Relaxed structures: R-3c InBO3(10-14) on C2/c LiTa3O8(110)

1 cell of InBO3(10-14) on 1 of LiTa3O8(110), with [1-210] along [001]; the film is strained by +3.9% and −2.4% in the plane and −0.2% along its normal. The learned potential PET-MAD placed the film on the substrate, for up to three pairs of terminations. DFT then relaxed up to 6 Å on each side of the interface, with the rest of the substrate held and the rest of the film rigid, and the same atoms of each slab alone.

The interface (14 B, 14 In, 6 Li, 90 O and 18 Ta atoms), relaxed in r2SCAN+rVV10:
142
Lattice="5.0269 0 0 -0.0631 7.4212 0 0 0 57.6" pbc="T T F"
O 1.691 0.329 7.204
Li 3.03 1.61 7.299
O 4.431 1.613 8.492
Ta 0.999 0.579 8.815
O 1.977 2.326 9.049
O 4.927 6.402 9.222
O 2.612 0.042 9.986
O 3.97 4.04 9.995
Ta 3.5 2.246 10.144
Ta 3.556 5.883 10.429
O 0.108 1.31 11
O 1.842 5.128 11.09
O 2.619 2.244 11.865
O 4.397 6.093 12.078
Ta 1.033 1.482 12.696
Ta 1.049 5.064 12.804
O 0.282 3.367 12.869
O 1.874 7.171 12.935
O 4.471 0.894 13.685
O 2.642 4.855 13.756
Li 3.581 3.031 14.014
Ta 3.535 6.64 14.05
O 0.128 5.745 14.482
O 1.831 1.994 14.579
O 2.818 6.895 15.756
O 4.52 3.144 15.853
Ta 1.113 2.248 16.285
Li 1.067 5.857 16.321
O 2.007 4.034 16.579
O 0.24 0.573 16.65
O 2.782 1.715 17.385
Ta 3.626 3.79 17.543
O 4.344 5.513 17.45
Ta 3.581 7.387 17.569
O 0.268 2.819 18.287
O 1.958 6.609 18.348
O 4.506 0.136 19.319
O 2.754 3.768 19.258
Ta 1.131 2.99 20.037
Ta 1.085 6.587 20.063
O 1.993 1.241 20.221
O 0.367 4.864 20.155
O 4.534 2.383 20.955
O 2.705 6.343 21.027
Ta 3.662 0.707 21.32
Li 3.644 4.519 21.285
O 1.894 3.482 21.849
O 0.191 7.233 21.753
O 2.944 0.962 23.027
O 4.583 4.632 23.123
Ta 1.176 3.737 23.556
Li 1.131 7.346 23.591
O 2.07 5.522 23.849
O 0.304 2.061 23.921
O 2.843 3.206 24.666
Ta 3.654 5.292 24.813
O 4.418 6.999 24.755
Ta 3.736 1.46 24.891
O 0.322 4.285 25.549
O 2.126 0.729 25.711
O 2.842 5.242 26.518
O 4.634 1.659 26.602
Ta 1.133 4.505 27.208
Ta 1.263 0.708 27.433
O 0.695 6.343 27.603
O 2.14 2.913 27.65
O 4.752 3.948 28.372
O 2.812 0.605 28.482
Ta 3.761 2.335 28.779
O 0.338 1.36 29.057
Li 1.582 1.295 30.474
O 3.116 2.55 30.464
O 1.946 5.107 31.802
O 0.364 1.247 31.877
O 2.509 0.422 32.483
B 1.218 4.228 32.52
O 4.837 4.211 32.473
B 1.108 0.399 32.621
In 3.692 2.343 32.559
In 3.589 5.976 32.726
O 1.864 3.293 33.355
O 0.398 6.909 33.447
O 4.358 1.983 34.604
O 2.903 5.694 34.708
O 2.273 1.102 35.396
B 3.658 1.118 35.416
In 1.137 2.957 35.383
O -0.025 4.798 35.435
B 3.62 4.801 35.472
In 1.076 6.671 35.459
O 4.368 0.263 36.239
O 2.921 3.916 36.258
O 0.432 2.637 37.432
O 1.829 6.345 37.429
B 1.149 1.792 38.254
O 2.536 1.79 38.253
In 3.65 3.645 38.255
B 1.123 5.499 38.256
O 4.762 5.501 38.257
In 3.616 7.356 38.255
O 0.444 0.942 39.079
O 1.839 4.656 39.079
O 4.368 3.334 40.263
O 2.909 7.047 40.266
In 1.162 0.634 41.089
O 2.275 2.49 41.091
B 3.662 2.488 41.09
In 1.129 4.345 41.089
O -0.015 6.2 41.087
B 3.625 6.202 41.088
O 4.378 1.645 41.913
O 2.92 5.352 41.913
O 1.88 0.323 43.097
O 0.421 4.036 43.1
In 3.668 1.334 43.923
B 1.137 3.191 43.922
O 2.524 3.189 43.921
In 3.638 5.044 43.923
B 1.111 6.898 43.924
O 4.75 6.9 43.925
O 0.432 2.341 44.747
O 1.827 6.055 44.748
O 2.967 1.036 45.93
O 4.341 4.746 45.928
B 3.672 0.159 46.72
B 3.65 3.865 46.724
O 0.027 0.163 46.764
In 1.171 2.003 46.765
O 2.268 3.874 46.769
In 1.091 5.714 46.766
O 4.372 2.986 47.496
O 2.896 6.698 47.498
O 1.868 1.722 48.817
O 0.391 5.428 48.819
In 3.705 2.671 49.494
In 3.562 6.383 49.497
B 1.235 0.781 49.663
O 4.848 0.779 49.703
B 1.038 4.495 49.665
O 2.451 4.496 49.702
O 0.289 3.636 50.385
O 1.932 7.351 50.378

The strained slab of R-3c InBO3(10-14) alone (14 B, 14 In and 42 O atoms), relaxed in r2SCAN+rVV10:
70
Lattice="5.0269 0 0 -0.0631 7.4212 0 0 0 32" pbc="T T F"
O 0.311 1.328 6.722
O 1.952 5.043 6.715
B 1.072 0.473 7.429
O 2.486 0.474 7.392
B 1.204 4.18 7.429
O 4.816 4.178 7.392
In 3.704 2.287 7.596
In 3.569 5.998 7.6
O 1.852 3.249 8.277
O 0.374 6.954 8.279
O 4.375 1.986 9.591
O 2.9 5.697 9.595
O 2.28 1.1 10.331
In 1.151 2.97 10.321
O -0.022 4.81 10.326
In 1.075 6.68 10.323
B 3.662 1.103 10.371
B 3.622 4.816 10.369
O 4.367 0.224 11.161
O 2.928 3.933 11.163
O 0.418 2.63 12.342
O 1.814 6.338 12.339
B 1.134 1.784 13.164
O 2.521 1.783 13.163
In 3.635 3.637 13.165
B 1.108 5.492 13.166
O 4.748 5.494 13.167
In 3.601 7.348 13.165
O 0.429 0.935 13.989
O 1.824 4.649 13.989
O 4.353 3.326 15.173
O 2.894 7.04 15.176
In 1.147 0.626 15.999
O 2.26 2.482 16.001
B 3.647 2.481 16
In 1.114 4.337 15.999
O -0.03 6.193 15.997
B 3.61 6.194 15.998
O 4.363 1.637 16.824
O 2.905 5.345 16.823
O 1.865 0.315 18.008
O 0.406 4.029 18.01
In 3.653 1.326 18.834
B 1.122 3.183 18.832
O 2.509 3.182 18.831
In 3.623 5.036 18.834
B 1.096 6.891 18.834
O 4.736 6.892 18.835
O 0.417 2.334 19.658
O 1.812 6.047 19.658
O 2.952 1.029 20.84
O 4.326 4.739 20.838
B 3.657 0.151 21.63
B 3.635 3.858 21.634
O 0.012 0.156 21.674
In 1.156 1.995 21.675
O 2.253 3.867 21.679
In 1.076 5.706 21.676
O 4.357 2.979 22.407
O 2.881 6.691 22.408
O 1.853 1.715 23.727
O 0.376 5.42 23.729
In 3.69 2.663 24.404
In 3.547 6.376 24.408
B 1.22 0.773 24.573
O 4.833 0.771 24.613
B 1.023 4.487 24.575
O 2.437 4.489 24.612
O 0.274 3.629 25.295
O 1.917 7.343 25.288

The interface (14 B, 14 In, 6 Li, 90 O and 18 Ta atoms), relaxed in r2SCAN+rVV10:
142
Lattice="5.0269 0 0 -0.0631 7.4212 0 0 0 56" pbc="T T F"
O 1.553 0.21 6.572
O 4.384 1.633 7.916
Ta 0.987 0.637 8.137
O 1.822 2.465 8.562
O -0.049 6.377 8.659
Li 0.864 4.193 8.819
O 2.62 0.104 9.347
O 4.011 4.068 9.355
Ta 3.462 2.24 9.46
Ta 3.546 5.955 9.808
O 0.058 1.329 10.43
O 1.813 5.09 10.376
O 2.62 2.249 11.255
O 4.388 6.093 11.454
Ta 1.045 1.495 12.051
O 0.29 3.396 12.241
Ta 1.056 5.082 12.18
O 1.878 7.146 12.275
O 4.471 0.894 13.054
O 2.642 4.855 13.125
Li 3.581 3.031 13.384
Ta 3.535 6.64 13.419
O 1.831 1.994 13.948
O 0.128 5.745 13.851
O 2.818 6.895 15.126
O 4.52 3.144 15.222
Ta 1.113 2.248 15.655
Li 1.067 5.857 15.69
O 2.007 4.034 15.948
O 0.24 0.573 16.02
O 2.782 1.715 16.754
O 4.344 5.513 16.82
Ta 3.626 3.79 16.912
Ta 3.581 7.387 16.938
O 0.268 2.819 17.656
O 1.958 6.609 17.717
O 2.754 3.768 18.627
O 4.506 0.136 18.688
Ta 1.131 2.99 19.406
Ta 1.085 6.587 19.432
O 0.367 4.864 19.524
O 1.993 1.241 19.59
O 4.534 2.383 20.324
O 2.705 6.343 20.396
Ta 3.662 0.707 20.69
Li 3.644 4.519 20.654
O 0.191 7.233 21.122
O 1.894 3.482 21.218
O 2.944 0.962 22.396
O 4.583 4.632 22.492
Ta 1.176 3.737 22.925
Li 1.131 7.346 22.96
O 2.07 5.522 23.219
O 0.304 2.061 23.29
O 2.842 3.207 24.04
O 4.423 6.992 24.116
Ta 3.657 5.293 24.169
Ta 3.733 1.455 24.27
O 0.332 4.307 24.914
O 2.131 0.7 25.079
O 4.665 1.653 25.947
O 2.86 5.239 25.9
Ta 1.163 4.49 26.562
Ta 1.314 0.71 26.843
O 2.124 2.845 26.965
O 0.723 6.327 27.064
O 4.765 3.964 27.703
O 2.907 0.525 27.805
Ta 3.778 2.353 28.1
O 0.308 1.272 28.428
Li 4.263 7.069 28.986
O 3.064 2.652 29.68
O 4.038 0.001 30.802
O 0.585 3.899 30.852
O 1.147 0.899 31.508
B 4.773 0.89 31.561
In 2.256 2.849 31.615
O 3.451 4.721 31.607
B 4.857 4.708 31.612
In 2.317 6.548 31.827
O 4.101 1.771 32.406
O 0.482 5.621 32.475
O 1.61 3.114 33.665
O 3.023 6.835 33.776
In 4.836 2.131 34.433
O 0.977 0.295 34.482
B 2.357 0.302 34.535
B 2.317 3.975 34.477
O 3.701 3.983 34.46
In 4.84 5.83 34.5
O 3.05 1.192 35.314
O 1.611 4.84 35.291
O 0.52 2.462 36.484
O 4.088 6.175 36.481
In 2.33 1.454 37.307
O 3.444 3.309 37.304
B 4.831 3.307 37.306
In 2.3 5.164 37.307
O 1.154 7.019 37.309
B 4.794 7.021 37.308
O 4.141 0.443 38.131
O 0.509 4.157 38.131
O 1.612 1.765 39.315
O 3.008 5.473 39.318
In 4.851 0.754 40.141
B 2.318 2.611 40.142
O 3.705 2.609 40.143
In 4.818 4.465 40.141
O 0.905 6.32 40.138
B 2.292 6.318 40.14
O 1.602 3.454 40.965
O 2.997 7.168 40.965
O 4.1 4.776 42.149
O 0.532 1.063 42.152
In 2.342 0.055 42.975
O 3.456 1.91 42.972
B 4.843 1.908 42.974
In 2.312 3.765 42.975
O 1.166 5.62 42.977
B 4.806 5.622 42.976
O 0.521 2.758 43.799
O 4.09 6.465 43.799
O 1.639 0.352 44.98
O 3.013 4.062 44.982
B 2.33 1.233 45.776
O 3.712 1.225 45.82
In 4.809 3.096 45.817
O 0.926 4.936 45.816
B 2.308 4.94 45.772
In 4.826 6.806 45.818
O 1.608 2.113 46.548
O 3.021 5.822 46.549
O 4.112 3.377 47.868
O 0.499 7.092 47.87
In 2.275 2.428 48.546
In 2.355 6.137 48.549
B 4.942 0.604 48.716
B 4.745 4.318 48.715
O 3.528 0.602 48.753
O 1.132 4.32 48.754
O 0.664 1.463 49.437
O 3.985 5.169 49.429
